Crystal record: Mo3PtB4 (Pmmm)

Mo3PtB4 was built from V3PtB4 (Pmmm; itself a constructed crystal) by replacing V by Mo.

Structure relaxed by r2SCAN in the program VASP. Also run on that structure: RPA@r2SCAN (VASP). Relaxed separately: PBEsol (GPAW) and the machine-learned potential PET-OMat-S.

Computing times, on virtual CPUs of a shared Intel Xeon server
Method | k-points | One run
r2SCAN (VASP) | 13×12×5 | not given
r2SCAN (GPAW) | 13×12×5 | 2.6 min on 8 CPUs
PBEsol (GPAW) | 13×12×5 | 2.6 min on 4 CPUs
r2SCAN+rVV10 (VASP) | 13×12×5 | not given
RPA@r2SCAN (VASP) | n/a | not given
PET-OMat-S | n/a | under 1 s on 1 CPU
PBEsol+DMFT (w2dynamics) | 12×12×4 | not given
One run is the wall time to compute the 8-atom cell from scratch, at fixed geometry with those k-points, plus any analysis of its bands, orbitals and charges, which differs between methods. The RPA's time for a cell covers about twenty starts of its program, on the primitive cell and several k-meshes, which count as one run. DMFT's k-points and times are for primitive cells, which can have fewer atoms, and one run covers its bands and all the iterations of its loop.

The RPA's numerical error is about 5 meV per atom in a crystal with a clear gap and 15 in one without, or at times three times that, so it doesn't resolve smaller differences. The density of states is a broadened average over interpolated bands, and can be 20% or more from the value at the Fermi level itself.

Formation energy (eV/atom): r2SCAN gives −0.356, PBEsol gives −0.409, RPA@r2SCAN gives −0.346, PET-OMat-S gives −0.369
Volume per atom (Å³): r2SCAN gives 10.42, PBEsol gives 10.26, PET-OMat-S gives 10.46
Bulk modulus (GPa): PET-OMat-S gives 276
Density of states at E_F (states/eV per atom): r2SCAN gives 0.45, PBEsol gives 0.48

It has no band gap in r2SCAN, and the states at the Fermi level are mainly Mo d. Dynamical mean-field theory (PBEsol+DMFT in w2dynamics; U = 3.2 eV and J = 0.53 eV on Mo d) describes the paramagnet at 600 K. Such results depend on U and J. The paramagnet is a Fermi liquid. It has a mass enhancement of 1.1 and no large unscreened d moment.

At 0 K, PET-OMat-S finds no imaginary vibration in a supercell of 32 atoms.

The crystal is orthorhombic (Pmmm). Its primitive cell in POSCAR format:
Mo3PtB4
1.0
-3.0696 0 0
0 -3.1909 0
0 0 8.5107
B Mo Pt
4 3 1
Direct
0 0.5 0.221
0 0.5 0.779
0.5 0.5 0.1071
0.5 0.5 0.8929
0 0 0
0.5 0 0.2952
0.5 0 0.7048
0 0.5 0.5